Relaxed point defects in MgGa2GeN4 (I-42m)

Each is one defect in a periodic cell, named by the atoms that it adds and removes. Nearby atoms may have rearranged, and its site needn't be the most stable one. Unless it was free, the lattice is the bulk crystal's, which may come from another functional.

One interstitial Ag atom (AgGa20Ge10Mg10N40, charge +2, atomic moments summing to 0.8 μB), relaxed in r2SCAN:
81
Lattice="-4.5741 0 8.8146 -9.1482 4.5741 0 -6.8612 -6.8612 -4.4073" pbc="T T T"
N -8.136 -5.689 -3.296
N -10.233 -3.517 -3.284
Ga -11.423 -4.616 -2.196
Ga -7.059 -4.602 -2.191
Ga -13.733 -2.501 -2.188
Ga -9.16 -2.297 -2.22
Ga -11.247 0.011 -2.204
Mg -13.725 -0.014 -1.766
N -12.431 1.291 -1.161
N -10.363 -5.804 -1.087
N -12.481 -3.414 -1.076
N -7.976 -3.348 -1.086
N -15.021 -1.313 -1.142
N -10.339 -1.241 -1.085
N -5.83 -1.182 -1.092
N -7.947 1.211 -1.111
Mg -9.151 -4.605 0.034
Ge -11.376 -2.361 0.001
Ge -6.932 -2.232 -0.005
Mg -9.153 0.017 0.023
Mg -4.589 0.007 0.031
Ge -11.421 2.307 0.041
Ge -6.865 2.25 -0.003
Mg -9.157 4.56 0.026
Ge -16.04 -2.336 0.053
Ag -13.733 -0.018 0.696
N -14.943 -3.38 1.141
N -10.328 -3.396 1.149
N -17.084 -1.236 1.142
N -7.969 -1.188 1.14
N -3.373 -1.223 1.125
N -10.376 1.209 1.13
N -5.805 1.209 1.13
N -7.959 3.3 1.099
N -5.967 -3.2 1.237
N -12.348 -1.402 1.246
Ga -11.431 -4.584 2.232
Ga -18.304 -2.312 2.225
Ga -9.151 -2.282 2.229
Ga -6.874 0.009 2.229
Ga -2.313 -0.031 2.242
Ga -9.168 2.269 2.231
Ga -13.726 -2.376 2.273
Ga -4.588 -2.221 2.256
Ga -16.075 -0.013 2.254
Ga -11.369 -0.018 2.254
N -10.222 -5.666 3.327
N -17.237 -3.51 3.328
N -14.8 -1.079 3.307
N -5.656 -1.036 3.34
N -12.659 1.053 3.271
N -8.082 1.083 3.314
N -10.232 3.484 3.32
N -12.637 -3.548 3.365
N -8.098 -3.5 3.352
N -10.195 -1.089 3.361
Ge -13.761 -4.599 4.419
Ge -9.165 -4.59 4.385
Mg -16.033 -2.291 4.445
Mg -6.859 -2.272 4.43
Ge -13.702 -0.013 4.393
Ge -9.144 0.032 4.423
Ge -4.575 0.014 4.443
Mg -11.457 2.277 4.42
Mg -11.421 -2.311 4.455
Mg -6.86 2.257 4.455
N -12.658 -1.081 5.52
N -8.052 -1.018 5.519
N -14.744 1.088 5.493
N -10.233 1.073 5.53
N -12.653 3.506 5.532
N -10.197 -3.548 5.634
N -17.259 -1.055 5.625
N -5.631 1.073 5.56
Ga -9.143 -2.096 6.621
Ga -11.466 0.02 6.601
Ga -6.841 0.018 6.645
Ga -13.712 2.309 6.627
Ga -9.17 2.274 6.636
N -5.791 -1.22 7.725
N -7.953 1.205 7.715

One interstitial O atom (Ga20Ge10Mg10N40O, charge -2), loosely relaxed in r2SCAN:
81
Lattice="-4.5741 0 8.8146 -9.1482 4.5741 0 -6.8612 -6.8612 -4.4073" pbc="T T T"
N -8.046 -5.62 -3.284
N -10.226 -3.526 -3.309
Ga -11.435 -4.601 -2.216
Ga -6.847 -4.553 -2.198
Ga -13.7 -2.278 -2.2
Ga -9.165 -2.311 -2.204
Ga -11.442 -0.006 -2.24
N -12.492 1.256 -1.332
N -10.362 -5.771 -1.082
N -12.494 -3.386 -1.134
N -7.954 -3.366 -1.119
N -14.924 -1.207 -1.106
N -10.383 -1.24 -1.118
N -5.806 -1.229 -1.121
N -7.914 1.224 -1.144
Mg -13.707 -4.57 0.015
Mg -9.126 -4.586 0.019
Ge -15.993 -2.276 0.008
Ge -11.425 -2.339 0.006
Ge -6.901 -2.284 0.003
Mg -13.692 0.038 0.004
Mg -9.145 0.01 -0.035
Mg -4.583 0.009 -0.025
Ge -6.867 2.287 -0.008
Mg -9.174 4.549 0.003
Ge -11.527 2.213 0.073
N -14.946 -3.367 1.114
N -10.329 -3.388 1.124
N -5.95 -3.354 1.131
N -12.493 -1.376 1.123
N -17.082 -1.241 1.131
N -7.96 -1.191 1.103
N -3.332 -1.033 1.108
O -12.618 1.106 1.07
N -5.804 1.211 1.096
N -10.188 1.264 1.093
N -7.895 3.39 1.103
Ga -11.477 0.084 2.149
Ga -11.431 -4.584 2.208
Ga -18.308 -2.293 2.216
Ga -13.723 -2.312 2.211
Ga -9.157 -2.265 2.214
Ga -4.5 -2.338 2.163
Ga -16.038 0 2.227
Ga -6.858 -0.012 2.205
Ga -2.269 0.04 2.215
Ga -9.1 2.313 2.2
N -10.226 -5.657 3.307
N -17.223 -3.514 3.289
N -12.654 -3.529 3.306
N -8.105 -3.502 3.323
N -14.782 -1.069 3.303
N -5.633 -1.081 3.289
N -10.228 -1.04 3.282
N -8.043 1.091 3.305
N -10.194 3.524 3.307
N -12.612 1.089 3.504
Ge -13.713 -4.594 4.412
Ge -9.167 -4.577 4.415
Mg -16.004 -2.297 4.392
Mg -11.448 -2.267 4.371
Mg -6.852 -2.296 4.417
Ge -13.705 -0.002 4.442
Ge -9.146 0.024 4.375
Ge -4.58 -0.006 4.402
Mg -11.408 2.324 4.459
N -10.251 -3.496 5.485
N -17.229 -1.091 5.487
N -12.661 -1.111 5.542
N -8.084 -1.036 5.479
N -14.788 1.052 5.524
N -10.198 1.067 5.527
N -5.641 1.066 5.526
N -12.667 3.522 5.538
Ga -9.159 -2.269 6.548
Ga -11.435 -0.008 6.59
Ga -6.859 -0.027 6.619
Ga -13.757 2.291 6.623
Ga -9.141 2.279 6.609
N -5.82 -1.236 7.718
N -7.923 1.225 7.69

One interstitial O atom (Ga20Ge10Mg10N40O, charge +2, atomic moments summing to 1.6 μB), loosely relaxed in r2SCAN:
81
Lattice="-4.5741 0 8.8146 -9.1482 4.5741 0 -6.8612 -6.8612 -4.4073" pbc="T T T"
N -8.124 -5.632 -3.318
N -10.249 -3.507 -3.303
Ga -7.022 -4.359 -2.427
Ga -13.526 -2.441 -2.435
Ga -11.435 -4.607 -2.208
Ga -9.196 -2.27 -2.218
Ga -11.428 0.019 -2.209
N -14.849 -1.118 -1.704
N -10.374 -5.792 -1.096
N -12.516 -3.36 -1.114
N -7.953 -3.35 -1.114
N -10.394 -1.215 -1.115
N -5.809 -1.221 -1.121
N -12.507 1.229 -1.119
N -7.954 1.188 -1.134
O -14.934 -1.191 -0.393
Mg -9.163 -4.577 0.012
Ge -11.437 -2.288 0.002
Ge -6.875 -2.268 -0.004
Mg -9.17 -0.002 -0.002
Mg -4.592 -0.034 0.022
Mg -0.032 -0.005 0.012
Ge -6.877 2.22 -0.027
Ge -11.426 2.307 0.002
Mg -13.579 0.159 0.204
Ge -16.221 -2.482 0.289
N -10.381 -3.36 1.113
N -5.823 -3.313 1.135
N -12.48 -1.237 1.143
N -7.946 -1.211 1.1
N -3.347 -1.218 1.132
N -10.367 1.235 1.118
N -5.807 1.199 1.115
N -7.939 3.322 1.074
N -14.96 -3.427 1.2
N -17.159 -1.222 1.207
Ga -11.456 -4.573 2.204
Ga -13.72 -2.287 2.217
Ga -9.157 -2.275 2.185
Ga -4.587 -2.25 2.236
Ga -16.019 0.028 2.219
Ga -11.41 0.014 2.222
Ga -6.879 -0.007 2.211
Ga -2.308 0.022 2.218
Ga -9.133 2.275 2.212
Ga -18.391 -2.31 2.277
N -10.262 -5.631 3.336
N -17.26 -3.531 3.307
N -12.676 -3.514 3.304
N -8.09 -3.482 3.281
N -14.793 -1.054 3.267
N -10.202 -1.056 3.288
N -5.656 -1.053 3.31
N -12.669 1.064 3.279
N -8.084 1.074 3.304
N -10.192 3.538 3.305
Mg -15.983 -2.302 4.331
Mg -11.46 -2.235 4.341
Ge -13.778 -4.575 4.377
Ge -9.151 -4.548 4.36
Mg -6.872 -2.276 4.406
Ge -13.737 0.006 4.397
Ge -9.147 0.002 4.411
Ge -4.591 0.007 4.42
Mg -11.473 2.265 4.4
Mg -6.875 2.28 4.416
N -17.187 -1.039 5.449
N -10.2 -3.439 5.463
N -12.68 -1.082 5.502
N -8.08 -1.059 5.519
N -14.803 1.071 5.504
N -10.242 1.059 5.508
N -5.654 1.075 5.527
N -12.669 3.5 5.518
Ga -9.142 -2.253 6.614
Ga -11.46 -0.022 6.591
Ga -6.861 -0.007 6.609
Ga -13.738 2.276 6.603
Ga -9.192 2.198 6.67
N -5.793 -1.221 7.698
N -7.954 1.17 7.721

One interstitial O atom (Ga20Ge10Mg10N40O, charge -1, atomic moments summing to 0.8 μB), loosely relaxed in r2SCAN:
81
Lattice="-4.5741 0 8.8146 -9.1482 4.5741 0 -6.8612 -6.8612 -4.4073" pbc="T T T"
N -8.052 -5.62 -3.288
N -10.228 -3.519 -3.312
Ga -11.435 -4.597 -2.216
Ga -6.855 -4.555 -2.2
Ga -13.701 -2.284 -2.196
Ga -9.166 -2.3 -2.217
Ga -11.421 -0.026 -2.21
N -12.459 1.275 -1.235
N -10.364 -5.77 -1.085
N -12.495 -3.387 -1.13
N -7.958 -3.355 -1.13
N -14.942 -1.221 -1.114
N -10.372 -1.24 -1.103
N -5.817 -1.218 -1.109
N -7.916 1.227 -1.135
Mg -13.703 -4.576 0.022
Mg -9.128 -4.583 0.011
Ge -11.422 -2.351 0.005
Ge -16.003 -2.288 0.011
Ge -6.918 -2.279 -0.001
Mg -13.761 -0.038 0.043
Mg -9.136 0.013 -0.028
Mg -4.583 0.022 -0.024
Ge -6.864 2.289 -0.004
Mg -9.153 4.567 0.014
Ge -11.443 2.288 0.096
O -12.627 1.095 0.992
N -14.947 -3.37 1.113
N -10.33 -3.392 1.123
N -5.954 -3.351 1.122
N -12.492 -1.38 1.123
N -17.086 -1.238 1.123
N -7.963 -1.191 1.11
N -3.326 -1.038 1.11
N -5.804 1.212 1.1
N -10.192 1.265 1.11
N -7.895 3.382 1.111
Ga -4.548 -2.296 2.118
Ga -11.445 0.036 2.114
Ga -11.424 -4.589 2.213
Ga -18.306 -2.297 2.21
Ga -13.723 -2.326 2.218
Ga -9.156 -2.275 2.213
Ga -16.051 -0.001 2.224
Ga -6.862 -0.007 2.204
Ga -2.265 0.051 2.225
Ga -9.084 2.309 2.221
N -10.213 -5.653 3.313
N -17.226 -3.513 3.291
N -12.647 -3.53 3.311
N -8.101 -3.5 3.325
N -14.793 -1.072 3.292
N -5.634 -1.076 3.281
N -10.228 -1.049 3.282
N -8.043 1.076 3.324
N -10.197 3.519 3.301
N -12.644 1.087 3.383
Ge -13.717 -4.59 4.409
Ge -9.157 -4.573 4.422
Mg -16.013 -2.294 4.397
Mg -11.442 -2.272 4.384
Mg -6.853 -2.287 4.405
Ge -13.725 -0.002 4.41
Ge -9.149 0.008 4.388
Ge -4.574 -0.007 4.398
Mg -11.419 2.306 4.413
N -10.231 -3.493 5.512
N -17.222 -1.073 5.514
N -12.666 -1.084 5.519
N -8.083 -1.059 5.507
N -14.795 1.061 5.525
N -10.212 1.066 5.515
N -5.632 1.059 5.527
N -12.658 3.507 5.52
Ga -9.177 -2.258 6.59
Ga -11.443 0.001 6.591
Ga -6.853 -0.016 6.621
Ga -13.737 2.294 6.62
Ga -9.151 2.279 6.606
N -5.791 -1.218 7.717
N -7.924 1.225 7.687

One interstitial O atom (Ga20Ge10Mg10N40O, charge +1, atomic moments summing to 0.8 μB), loosely relaxed in r2SCAN:
81
Lattice="-4.5741 0 8.8146 -9.1482 4.5741 0 -6.8612 -6.8612 -4.4073" pbc="T T T"
N -8.058 -5.664 -3.293
N -10.202 -3.519 -3.322
Ga -11.416 -4.647 -2.285
Ga -6.852 -4.579 -2.224
Ga -13.684 -2.277 -2.231
Ga -9.121 -2.3 -2.243
Ga -11.426 0.024 -2.222
N -12.487 -3.445 -1.208
N -12.474 1.286 -1.175
N -10.348 -5.799 -1.13
N -7.919 -3.358 -1.124
N -14.9 -1.224 -1.107
N -10.363 -1.231 -1.133
N -5.797 -1.217 -1.135
N -7.931 1.227 -1.135
Ge -11.315 -2.486 -0.166
Mg -13.835 0.205 -0.15
Mg -9.099 -4.616 -0.02
Ge -15.985 -2.283 0.008
Ge -6.881 -2.254 -0.014
Mg -9.162 0.024 -0.014
Mg -4.566 -0.024 -0.027
Ge -11.416 2.323 -0.025
Ge -6.853 2.285 -0.026
N -12.59 -1.705 1.012
O -12.417 -0.384 1.046
N -14.966 -3.415 1.1
N -10.32 -3.402 1.099
N -5.816 -3.301 1.118
N -17.04 -1.216 1.122
N -7.95 -1.193 1.088
N -3.343 -1.216 1.102
N -5.796 1.184 1.057
N -10.284 1.327 1.098
N -7.883 3.388 1.085
Ga -11.419 -4.596 2.201
Ga -18.279 -2.265 2.215
Ga -9.138 -2.27 2.178
Ga -4.567 -2.257 2.204
Ga -15.997 0.027 2.2
Ga -6.861 0.003 2.184
Ga -2.27 -0.016 2.202
Ga -9.077 2.365 2.197
Ga -13.852 -2.439 2.311
Ga -11.246 0.32 2.392
N -10.195 -5.626 3.301
N -17.212 -3.505 3.286
N -12.633 -3.54 3.313
N -8.077 -3.48 3.287
N -14.762 -1.049 3.282
N -10.222 -1.039 3.272
N -5.64 -1.046 3.287
N -8.072 1.081 3.271
N -10.19 3.521 3.304
N -12.638 1.173 3.376
Ge -13.706 -4.612 4.415
Ge -9.133 -4.553 4.401
Mg -20.559 -2.282 4.39
Mg -16.006 -2.279 4.409
Mg -11.427 -2.279 4.391
Mg -6.844 -2.274 4.397
Ge -13.696 0.021 4.408
Ge -9.12 0.021 4.399
Ge -4.568 0.016 4.396
Mg -6.852 2.273 4.384
Mg -11.41 2.37 4.484
N -10.207 -3.494 5.513
N -12.644 -1.07 5.499
N -17.206 -1.046 5.508
N -8.061 -1.046 5.488
N -14.776 1.076 5.507
N -10.217 1.059 5.505
N -5.634 1.087 5.505
N -12.654 3.555 5.538
Ga -9.14 -2.241 6.566
Ga -11.44 0.003 6.598
Ga -6.844 0.012 6.593
Ga -13.717 2.308 6.598
Ga -9.162 2.253 6.617
N -5.775 -1.191 7.685
N -7.919 1.206 7.699

One interstitial Ni atom (Ga20Ge10Mg10N40Ni, charge +2, atomic moments summing to 1.8 μB), loosely relaxed in r2SCAN:
81
Lattice="-4.5741 0 8.8146 -9.1482 4.5741 0 -6.8612 -6.8612 -4.4073" pbc="T T T"
Mg -6.859 -6.856 -4.4
N -8.084 -5.643 -3.3
N -10.219 -3.505 -3.291
Ga -11.439 -4.581 -2.203
Ga -6.888 -4.579 -2.221
Ga -13.725 -2.33 -2.24
Ga -9.161 -2.313 -2.182
Ga -11.41 0.002 -2.218
N -14.985 -1.276 -1.173
N -12.454 1.264 -1.163
N -10.373 -5.795 -1.111
N -12.513 -3.353 -1.107
N -7.936 -3.372 -1.1
N -10.372 -1.214 -1.101
N -5.774 -1.216 -1.107
N -7.921 1.217 -1.12
Mg -13.67 -0.059 -0.361
Mg -9.175 -4.575 -0.002
Ge -16.018 -2.31 -0.014
Ge -11.434 -2.298 -0.016
Ge -6.892 -2.253 -0.047
Mg -9.132 0.005 -0.013
Mg -4.565 0.02 -0.007
Ge -11.414 2.299 -0.01
Ge -6.856 2.277 -0.007
N -14.951 -3.373 1.102
N -5.803 -3.351 1.054
N -10.386 -3.34 1.121
N -17.115 -1.255 1.093
N -12.524 -1.202 1.138
N -7.923 -1.227 1.113
N -3.322 -1.186 1.097
N -10.35 1.226 1.098
N -5.79 1.218 1.111
N -7.929 3.341 1.091
Ni -13.834 0.109 1.954
Ga -11.426 -4.588 2.215
Ga -13.706 -2.433 2.209
Ga -18.32 -2.32 2.214
Ga -9.149 -2.288 2.199
Ga -4.524 -2.093 2.239
Ga -16.202 -0.06 2.239
Ga -11.293 -0.015 2.206
Ga -6.872 0.019 2.196
Ga -2.265 0.023 2.218
Ga -9.137 2.295 2.2
N -10.207 -5.646 3.301
N -17.224 -3.51 3.293
N -12.63 -3.532 3.33
N -8.102 -3.496 3.324
N -14.746 -1.065 3.305
N -10.188 -1.091 3.323
N -5.661 -1.039 3.316
N -12.658 1.02 3.298
N -8.085 1.07 3.288
N -10.227 3.488 3.293
Ge -13.733 -4.589 4.418
Ge -9.167 -4.584 4.435
Mg -16.016 -2.31 4.416
Mg -11.422 -2.299 4.428
Mg -6.857 -2.281 4.417
Ge -9.127 0.007 4.415
Ge -4.573 0.023 4.428
Mg -11.423 2.286 4.418
Mg -6.862 2.27 4.398
Ge -13.697 -0.018 4.542
N -10.209 -3.508 5.55
N -17.217 -1.069 5.525
N -8.061 -1.054 5.516
N -14.781 1.083 5.532
N -10.219 1.06 5.512
N -5.641 1.079 5.529
N -12.662 3.493 5.506
N -12.63 -1.101 5.571
Ga -9.131 -2.253 6.591
Ga -11.413 0.009 6.627
Ga -6.851 0.008 6.619
Ga -13.715 2.306 6.633
Ga -9.158 2.273 6.612
N -5.78 -1.204 7.709
N -7.928 1.225 7.697

One interstitial Ni atom (Ga20Ge10Mg10N40Ni, charge +4, atomic moments summing to 1.8 μB), relaxed in r2SCAN:
81
Lattice="-4.5741 0 8.8146 -9.1482 4.5741 0 -6.8612 -6.8612 -4.4073" pbc="T T T"
N -8.097 -5.639 -3.31
N -10.22 -3.493 -3.303
Ga -11.439 -4.579 -2.221
Ga -6.897 -4.582 -2.238
Ga -13.726 -2.317 -2.248
Ga -9.152 -2.314 -2.19
Ga -11.417 0.007 -2.22
N -14.996 -1.272 -1.183
N -12.455 1.275 -1.173
N -10.379 -5.789 -1.128
N -7.932 -3.377 -1.099
N -12.518 -3.349 -1.122
N -10.366 -1.207 -1.111
N -5.771 -1.225 -1.107
N -7.917 1.223 -1.133
Mg -13.736 0.009 -0.406
Ge -11.419 -2.31 -0.056
Mg -9.182 -4.581 -0.013
Ge -16.033 -2.303 -0.027
Ge -6.873 -2.276 -0.048
Mg -9.114 -0.002 -0.027
Mg -4.564 0.019 -0.021
Ge -11.416 2.308 -0.026
Ge -6.857 2.284 -0.021
N -14.972 -3.385 1.076
N -5.768 -3.384 1.134
N -10.397 -3.326 1.114
N -17.114 -1.241 1.089
N -12.532 -1.19 1.116
N -7.901 -1.247 1.107
N -3.334 -1.193 1.087
N -10.332 1.241 1.073
N -5.795 1.226 1.101
N -7.924 3.353 1.082
Ni -13.722 -0.021 1.958
Ga -11.428 -4.59 2.201
Ga -13.74 -2.496 2.197
Ga -18.323 -2.311 2.203
Ga -9.148 -2.289 2.189
Ga -4.566 -2.094 2.201
Ga -16.209 -0.016 2.21
Ga -11.232 0.017 2.193
Ga -6.871 0.018 2.185
Ga -2.279 0.015 2.199
Ga -9.13 2.31 2.184
N -12.695 1.019 3.25
N -10.211 -5.635 3.291
N -17.228 -3.502 3.277
N -12.634 -3.529 3.317
N -8.11 -3.484 3.321
N -10.189 -1.088 3.308
N -14.751 -1.031 3.264
N -5.668 -1.033 3.306
N -8.093 1.073 3.266
N -10.236 3.495 3.276
Mg -11.432 -6.853 4.403
Ge -13.742 -4.589 4.407
Ge -9.17 -4.578 4.428
Mg -16.031 -2.304 4.406
Mg -11.423 -2.297 4.415
Mg -6.862 -2.274 4.411
Ge -9.126 0.013 4.402
Ge -4.578 0.024 4.412
Mg -11.432 2.294 4.401
Mg -6.866 2.263 4.374
Ge -13.708 -0.007 4.556
N -10.216 -3.504 5.545
N -17.218 -1.058 5.518
N -8.066 -1.04 5.506
N -14.788 1.095 5.531
N -10.236 1.056 5.495
N -5.644 1.087 5.517
N -12.665 3.502 5.495
N -12.634 -1.097 5.556
Ga -9.129 -2.249 6.572
Ga -11.415 -0.001 6.623
Ga -6.852 0.01 6.606
Ga -13.713 2.312 6.627
Ga -9.178 2.267 6.595
N -5.781 -1.192 7.698
N -7.938 1.236 7.679

One interstitial Ni atom (Ga20Ge10Mg10N40Ni), loosely relaxed in r2SCAN:
81
Lattice="-4.5741 0 8.8146 -9.1482 4.5741 0 -6.8612 -6.8612 -4.4073" pbc="T T T"
N -8.073 -5.646 -3.303
N -10.216 -3.533 -3.291
Ga -11.434 -4.601 -2.209
Ga -6.867 -4.571 -2.217
Ga -13.731 -2.303 -2.21
Ga -9.154 -2.304 -2.214
Ga -11.439 -0.004 -2.207
N -10.363 -5.808 -1.116
N -12.503 -3.375 -1.134
N -7.938 -3.363 -1.127
N -14.952 -1.231 -1.139
N -10.366 -1.23 -1.133
N -5.785 -1.209 -1.128
N -12.491 1.241 -1.14
N -7.929 1.215 -1.124
Mg -13.718 0.003 -0.12
Mg -9.15 -4.58 -0.018
Ge -16.002 -2.282 -0.007
Ge -11.428 -2.307 -0.029
Ge -6.87 -2.277 -0.035
Mg -9.149 -0.007 -0.029
Mg -4.572 0.004 -0.019
Ge -11.432 2.293 -0.014
Ge -6.866 2.272 -0.008
N -14.946 -3.376 1.088
N -10.362 -3.365 1.099
N -5.814 -3.335 1.054
N -17.098 -1.233 1.093
N -12.484 -1.243 1.061
N -7.936 -1.219 1.093
N -3.34 -1.196 1.087
N -10.345 1.228 1.079
N -5.794 1.205 1.099
N -7.927 3.348 1.098
Ga -11.427 -4.58 2.197
Ga -13.733 -2.358 2.204
Ga -18.298 -2.287 2.214
Ga -9.149 -2.289 2.187
Ga -4.557 -2.21 2.198
Ga -16.083 -0.015 2.203
Ga -11.366 0.016 2.195
Ga -6.871 -0.004 2.19
Ga -2.274 -0.002 2.198
Ga -9.146 2.289 2.194
Ni -13.743 0.025 2.301
N -10.212 -5.641 3.299
N -17.238 -3.523 3.29
N -12.64 -3.524 3.3
N -8.095 -3.499 3.299
N -10.201 -1.076 3.292
N -5.651 -1.053 3.296
N -8.082 1.067 3.282
N -10.201 3.513 3.286
N -14.887 -1.18 3.383
N -12.541 1.169 3.381
Ge -13.719 -4.585 4.406
Ge -9.156 -4.569 4.413
Mg -20.578 -2.285 4.406
Mg -11.441 -2.275 4.393
Mg -6.848 -2.299 4.393
Ge -9.138 0.001 4.401
Ge -4.573 0.002 4.41
Mg -6.859 2.277 4.39
Mg -16.06 -2.339 4.461
Ge -13.719 0.003 4.486
Mg -11.382 2.339 4.458
N -10.223 -3.495 5.516
N -17.247 -1.065 5.532
N -12.641 -1.081 5.543
N -8.064 -1.067 5.502
N -14.797 1.081 5.547
N -10.197 1.063 5.523
N -5.641 1.073 5.513
N -12.658 3.519 5.531
Ga -9.144 -2.271 6.591
Ga -11.423 0.007 6.606
Ga -6.856 0.001 6.603
Ga -13.72 2.301 6.619
Ga -9.142 2.282 6.613
N -5.788 -1.206 7.703
N -7.922 1.219 7.695

One interstitial Ni atom (Ga20Ge10Mg10N40Ni, charge +1, atomic moments summing to 0.9 μB), relaxed in r2SCAN:
81
Lattice="-4.5741 0 8.8146 -9.1482 4.5741 0 -6.8612 -6.8612 -4.4073" pbc="T T T"
Mg -16.007 -2.288 -4.398
N -8.069 -5.635 -3.302
N -10.216 -3.52 -3.3
Ga -11.433 -4.591 -2.212
Ga -6.867 -4.577 -2.206
Ga -13.721 -2.325 -2.228
Ga -9.158 -2.317 -2.198
Ga -11.426 -0.009 -2.206
N -14.961 -1.267 -1.158
N -10.365 -5.801 -1.115
N -12.501 -3.374 -1.123
N -7.943 -3.371 -1.118
N -10.364 -1.23 -1.117
N -5.772 -1.202 -1.122
N -12.468 1.243 -1.15
N -7.924 1.217 -1.119
Mg -13.679 -0.049 -0.211
Ge -6.889 -2.253 -0.065
Mg -9.161 -4.581 -0.013
Ge -16.003 -2.305 -0.011
Ge -11.426 -2.311 -0.02
Mg -9.146 -0.001 -0.018
Mg -4.561 0.019 -0.019
Ge -11.423 2.288 -0.01
Ge -6.857 2.274 -0.006
N -5.789 -3.368 0.906
N -14.937 -3.362 1.107
N -10.363 -3.365 1.108
N -17.122 -1.267 1.091
N -12.498 -1.228 1.088
N -7.928 -1.223 1.101
N -3.313 -1.173 1.094
N -10.362 1.217 1.101
N -5.788 1.209 1.102
N -7.929 3.336 1.096
Ga -11.421 -4.582 2.211
Ga -13.69 -2.356 2.194
Ga -18.321 -2.323 2.216
Ga -9.155 -2.286 2.19
Ga -4.52 -2.078 2.233
Ga -16.214 -0.065 2.235
Ga -11.368 -0.027 2.19
Ga -6.878 0.016 2.188
Ga -2.252 0.027 2.212
Ni -14.022 0.302 2.158
Ga -9.147 2.284 2.197
N -10.21 -5.654 3.303
N -17.224 -3.516 3.293
N -12.625 -3.52 3.31
N -8.117 -3.499 3.32
N -10.198 -1.087 3.303
N -5.662 -1.026 3.313
N -8.082 1.07 3.289
N -10.217 3.494 3.294
N -14.741 -1.114 3.355
N -12.608 1.021 3.351
Ge -13.715 -4.58 4.405
Ge -9.17 -4.587 4.435
Mg -16.014 -2.314 4.421
Mg -11.42 -2.294 4.42
Mg -6.844 -2.303 4.397
Ge -9.133 -0.003 4.404
Ge -4.57 0.024 4.427
Mg -11.416 2.29 4.424
Mg -6.859 2.277 4.401
Ge -13.693 -0.021 4.55
N -10.212 -3.507 5.542
N -17.223 -1.076 5.522
N -8.059 -1.068 5.504
N -14.787 1.074 5.548
N -10.202 1.065 5.513
N -5.639 1.079 5.528
N -12.665 3.493 5.512
N -12.617 -1.103 5.576
Ga -9.131 -2.269 6.598
Ga -11.407 0.016 6.619
Ga -6.853 0 6.61
Ga -13.722 2.3 6.632
Ga -9.141 2.281 6.608
N -5.785 -1.208 7.711
N -7.917 1.225 7.693

One interstitial Ni atom (Ga20Ge10Mg10N40Ni, charge +3, atomic moments summing to 2.6 μB), loosely relaxed in r2SCAN:
81
Lattice="-4.5741 0 8.8146 -9.1482 4.5741 0 -6.8612 -6.8612 -4.4073" pbc="T T T"
Mg -6.859 -6.853 -4.402
N -8.092 -5.645 -3.304
N -10.217 -3.494 -3.294
Ga -11.438 -4.582 -2.208
Ga -6.897 -4.584 -2.229
Ga -13.727 -2.322 -2.242
Ga -9.152 -2.319 -2.175
Ga -11.413 0.004 -2.208
N -14.993 -1.274 -1.172
N -12.453 1.27 -1.16
N -10.376 -5.791 -1.113
N -12.517 -3.351 -1.11
N -7.927 -3.381 -1.086
N -10.364 -1.21 -1.096
N -5.768 -1.229 -1.095
N -7.916 1.216 -1.116
Mg -13.725 -0.004 -0.395
Mg -9.181 -4.581 0
Ge -16.031 -2.306 -0.019
Ge -11.418 -2.314 -0.042
Ge -6.874 -2.273 -0.037
Mg -9.112 0 -0.009
Mg -4.563 0.023 -0.008
Ge -11.413 2.308 -0.014
Ge -6.855 2.281 -0.005
N -14.968 -3.386 1.086
N -5.771 -3.383 1.144
N -10.395 -3.331 1.127
N -17.11 -1.245 1.097
N -12.528 -1.194 1.129
N -7.898 -1.248 1.124
N -3.33 -1.194 1.098
N -10.333 1.237 1.087
N -5.789 1.22 1.11
N -7.925 3.35 1.089
Ni -13.73 -0.01 1.967
Ga -11.427 -4.595 2.214
Ga -13.735 -2.496 2.208
Ga -18.32 -2.316 2.214
Ga -9.145 -2.29 2.203
Ga -4.559 -2.087 2.216
Ga -16.212 -0.022 2.222
Ga -11.235 0.012 2.206
Ga -6.866 0.025 2.2
Ga -2.275 0.021 2.214
Ga -9.127 2.311 2.198
N -10.206 -5.642 3.3
N -17.226 -3.508 3.289
N -12.632 -3.531 3.329
N -8.105 -3.488 3.333
N -10.189 -1.092 3.323
N -14.748 -1.035 3.276
N -5.664 -1.037 3.321
N -12.69 1.015 3.264
N -8.091 1.069 3.281
N -10.233 3.49 3.287
Ge -13.741 -4.593 4.42
Ge -9.169 -4.583 4.437
Mg -16.03 -2.31 4.418
Mg -11.422 -2.301 4.429
Mg -6.858 -2.273 4.424
Ge -9.123 0.012 4.418
Ge -4.573 0.025 4.428
Mg -11.426 2.297 4.417
Mg -6.864 2.263 4.388
Ge -13.705 -0.01 4.569
N -17.214 -1.062 5.527
N -8.063 -1.047 5.517
N -14.784 1.09 5.543
N -10.234 1.053 5.506
N -5.642 1.083 5.526
N -12.663 3.494 5.505
N -10.211 -3.509 5.554
N -12.631 -1.101 5.57
Ga -9.128 -2.249 6.584
Ga -11.413 0.004 6.639
Ga -6.851 0.013 6.618
Ga -13.709 2.313 6.643
Ga -9.173 2.265 6.611
N -5.78 -1.198 7.708
N -7.933 1.229 7.692
